Relaxed crystal structures

HfTa2C2 (Immm), relaxed in r2SCAN:
{"group": "Immm", "cell": {"a": 3.212, "b": 4.337, "c": 9.825}, "sites": [["Hf", "2a", 0, 0, 0], ["Ta", "4i", 0, 0, 0.3166], ["C", "4j", 0.5, 0, 0.167]]}

HfTa2C2 (Immm), relaxed in PBEsol:
{"group": "Immm", "cell": {"a": 3.192, "b": 4.325, "c": 9.743}, "sites": [["Hf", "2a", 0, 0, 0], ["Ta", "4i", 0, 0, 0.3171], ["C", "4j", 0.5, 0, 0.1671]]}
